Relaxed structures: P3121 AlPO4(10-10) on P63mc AlN(11-20)

1 cell of AlPO4(10-10) on 2 of AlN(11-20), with [1-210] along [0001]; the film is strained by +1.6% and −1.3% in the plane and −0.5% along its normal. The learned potential PET-MAD placed the film on the substrate, for up to three pairs of terminations. DFT then relaxed up to 6 Å on each side of the interface, with the rest of the substrate held and the rest of the film rigid, and the same atoms of each slab alone.

The interface (63 Al, 48 N, 60 O and 15 P atoms), relaxed in r2SCAN+rVV10:
186
Lattice="4.9718 0 0 0 10.7442 0 0 0 56" pbc="T T F"
N 3.107 0.896 7.276
N 0.623 4.478 7.277
N 3.107 6.269 7.276
N 0.623 9.85 7.277
Al 4.869 0.734 7.447
Al 2.385 4.64 7.444
Al 4.869 6.106 7.447
Al 2.385 10.012 7.444
N 0.591 1.79 8.797
Al 2.488 1.804 8.759
Al 0.001 3.568 8.758
N 3.077 3.582 8.795
N 0.591 7.162 8.797
Al 2.488 7.176 8.759
Al 0.001 8.94 8.758
N 3.077 8.954 8.795
N 3.063 0.905 10.352
Al 4.963 0.891 10.371
N 0.577 4.468 10.352
Al 2.478 4.482 10.37
N 3.063 6.277 10.352
Al 4.963 6.263 10.371
N 0.577 9.84 10.352
Al 2.478 9.854 10.37
N 0.582 1.79 11.905
Al 2.478 1.794 11.907
N 3.068 3.582 11.904
Al 4.963 3.579 11.906
N 0.582 7.162 11.905
Al 2.478 7.166 11.907
N 3.068 8.954 11.904
Al 4.963 8.951 11.906
N 3.066 0.895 13.453
Al 4.963 0.895 13.453
N 0.58 4.477 13.453
Al 2.478 4.477 13.453
N 3.066 6.267 13.453
Al 4.963 6.267 13.453
N 0.58 9.849 13.453
Al 2.478 9.849 13.453
N 0.58 1.791 15.004
Al 2.478 1.791 15.004
N 3.066 3.581 15.004
Al 4.963 3.581 15.004
N 0.58 7.163 15.004
Al 2.478 7.163 15.004
N 3.066 8.954 15.004
Al 4.963 8.954 15.004
N 3.066 0.895 16.555
Al 4.963 0.895 16.555
N 0.58 4.477 16.555
Al 2.478 4.477 16.555
N 3.066 6.267 16.555
Al 4.963 6.267 16.555
N 0.58 9.849 16.555
Al 2.478 9.849 16.555
N 0.58 1.791 18.106
Al 2.478 1.791 18.106
N 3.066 3.581 18.106
Al 4.963 3.581 18.106
N 0.58 7.163 18.106
Al 2.478 7.163 18.106
N 3.066 8.954 18.106
Al 4.963 8.954 18.106
Al 4.961 0.893 19.649
N 0.586 9.852 19.648
N 3.065 0.895 19.65
N 0.576 4.474 19.665
Al 2.476 4.481 19.669
N 3.069 6.265 19.663
Al 4.967 6.271 19.664
Al 2.481 9.842 19.659
N 0.564 1.795 21.19
Al 2.455 1.792 21.173
Al 4.952 3.586 21.212
N 0.596 7.158 21.206
Al 2.497 7.161 21.23
Al 0.009 8.952 21.192
N 3.083 8.957 21.203
N 3.045 3.586 21.259
N 3.064 0.897 22.731
N 0.618 9.884 22.735
Al 4.952 0.896 22.767
N 0.547 4.476 22.789
Al 2.439 4.52 22.801
Al 0.038 6.298 22.816
N 3.107 6.254 22.785
Al 2.509 9.828 22.799
Al 2.31 1.842 24.077
Al 4.942 8.831 24.113
N 0.545 1.836 24.243
Al 4.856 3.513 24.244
N 0.733 7.223 24.258
Al 2.543 7.274 24.301
N 3.172 8.987 24.285
N 2.976 3.54 24.458
O 0.504 4.654 25.688
O 3.404 6.329 25.66
Al 2.191 3.877 26.122
P 4.39 5.532 26.473
O 1.485 2.521 26.971
O 3.494 4.494 27.187
O 0.261 6.375 27.436
P 1.06 2.246 28.426
O 4.603 1.771 28.567
Al 1.019 6.841 28.9
O 2.086 1.342 29.06
O 1.169 3.646 29.12
O 2.71 6.348 29.111
O 0.95 8.394 29.546
Al 3.55 0.845 29.919
O 0.033 5.747 30.127
O 4.971 10.571 30.069
P 3.451 6.039 30.409
P 1.04 9.604 30.541
O 2.451 10.144 30.607
Al 1.148 4.289 30.684
O 2.789 4.839 31.067
O 3.704 1.961 31.349
O 3.432 7.232 31.326
O 0.59 9.078 31.926
O 0.487 3.568 32.071
P 4.572 2.406 32.523
Al 4.567 7.777 32.522
O 0.482 1.241 32.976
O 0.586 6.473 33.119
O 3.681 2.896 33.657
O 3.595 8.405 33.814
O 2.543 5.468 34.255
O 2.733 10.708 34.261
Al 1.13 0.607 34.455
P 1.122 5.982 34.46
Al 3.615 4.207 34.804
P 3.608 9.575 34.799
O 0.248 4.849 35
O 0.057 10.091 35.006
O 1.108 7.155 35.442
O 1.195 1.922 35.598
O 3.076 9.078 36.139
O 2.973 3.568 36.284
P 2.087 2.406 36.736
Al 2.082 7.777 36.735
O 2.968 1.241 37.189
O 3.072 6.473 37.332
O 1.195 2.896 37.871
O 1.109 8.405 38.028
O 0.057 5.468 38.468
O 0.247 10.708 38.475
Al 3.616 0.607 38.668
P 3.608 5.982 38.673
Al 1.129 4.207 39.018
P 1.123 9.575 39.012
O 2.733 4.849 39.213
O 2.543 10.091 39.219
O 3.594 7.155 39.655
O 3.681 1.922 39.811
O 0.59 9.078 40.352
O 0.487 3.568 40.497
P 4.572 2.406 40.949
Al 4.567 7.777 40.949
O 0.482 1.241 41.402
O 0.586 6.473 41.545
O 3.681 2.901 42.085
O 3.648 8.511 42.25
O 2.89 0.115 42.662
O 2.52 5.486 42.727
Al 1.238 0.761 42.891
P 1.096 5.991 42.908
P 3.645 9.664 43.231
Al 3.573 4.182 43.3
O 0.178 4.92 43.47
O 0.213 9.998 43.577
O 1.074 7.214 43.841
O 1.076 2.018 44.01
O 2.94 9.248 44.523
O 2.864 3.601 44.732
Al 1.259 8.679 44.687
P 1.846 2.572 45.28
O 2.742 1.325 45.658
O 0.961 3.046 46.34
O 0.768 8.699 46.286
Al 3.23 0.352 46.944
O 4.889 0.104 47.11
P 0.703 9.568 47.61
O 2.156 10.11 47.792
O 0.116 8.873 48.74

The strained slab of P3121 AlPO4(10-10) alone (15 Al, 60 O and 15 P atoms), relaxed in r2SCAN+rVV10:
90
Lattice="4.9718 0 0 0 10.7442 0 0 0 38.4" pbc="T T F"
O 3.936 6.17 7.478
O 1.075 5.011 8.399
P 4.638 5.628 8.63
O 1.485 2.379 9.194
Al 2.181 3.99 9.159
O 3.809 4.47 9.365
O 4.96 6.689 9.76
P 1.085 2.154 10.662
O 4.61 1.859 10.936
Al 0.984 6.893 11.096
O 1.409 3.64 11.227
O 2.092 1.249 11.309
O 2.619 6.226 11.338
O 1.104 8.402 11.817
Al 3.553 0.792 12.209
O 4.971 5.662 12.303
O 0.023 10.539 12.253
P 3.428 5.985 12.611
P 1.074 9.606 12.788
Al 1.145 4.269 12.854
O 2.466 10.181 12.947
O 2.764 4.819 13.334
O 3.466 7.22 13.478
O 3.672 1.954 13.575
O 0.57 9.076 14.136
O 0.467 3.566 14.28
P 4.553 2.404 14.732
Al 4.548 7.775 14.732
O 0.462 1.239 15.185
O 0.567 6.471 15.328
O 3.661 2.893 15.867
O 3.575 8.402 16.024
O 2.523 5.466 16.464
O 2.713 10.706 16.471
Al 1.111 0.605 16.665
P 1.102 5.979 16.669
Al 3.596 4.205 17.014
P 3.589 9.573 17.009
O 0.228 4.846 17.209
O 0.037 10.089 17.215
O 1.089 7.153 17.651
O 1.176 1.92 17.807
O 3.056 9.076 18.349
O 2.953 3.566 18.493
P 2.067 2.404 18.945
Al 2.062 7.775 18.945
O 2.948 1.239 19.398
O 3.052 6.471 19.541
O 1.175 2.893 20.08
O 1.089 8.402 20.237
O 0.037 5.466 20.677
O 0.227 10.706 20.684
Al 3.597 0.605 20.878
P 3.588 5.979 20.882
Al 1.11 4.205 21.227
P 1.103 9.573 21.222
O 2.714 4.846 21.423
O 2.523 10.089 21.428
O 3.574 7.153 21.864
O 3.662 1.92 22.02
O 0.57 9.076 22.562
O 0.467 3.566 22.706
P 4.553 2.404 23.158
Al 4.548 7.775 23.158
O 0.462 1.239 23.611
O 0.567 6.471 23.754
O 3.662 2.899 24.294
O 3.629 8.508 24.46
O 2.87 0.112 24.871
O 2.501 5.484 24.937
Al 1.218 0.759 25.1
P 1.076 5.989 25.118
P 3.626 9.661 25.44
Al 3.554 4.18 25.51
O 0.158 4.917 25.679
O 0.193 9.996 25.786
O 1.055 7.212 26.05
O 1.057 2.016 26.22
O 2.92 9.246 26.732
O 2.844 3.599 26.942
Al 1.239 8.677 26.896
P 1.827 2.569 27.49
O 2.722 1.322 27.867
O 0.942 3.044 28.549
O 0.748 8.697 28.496
Al 3.21 0.349 29.153
O 4.87 0.102 29.319
P 0.684 9.566 29.819
O 2.137 10.107 30.002
O 0.097 8.87 30.949
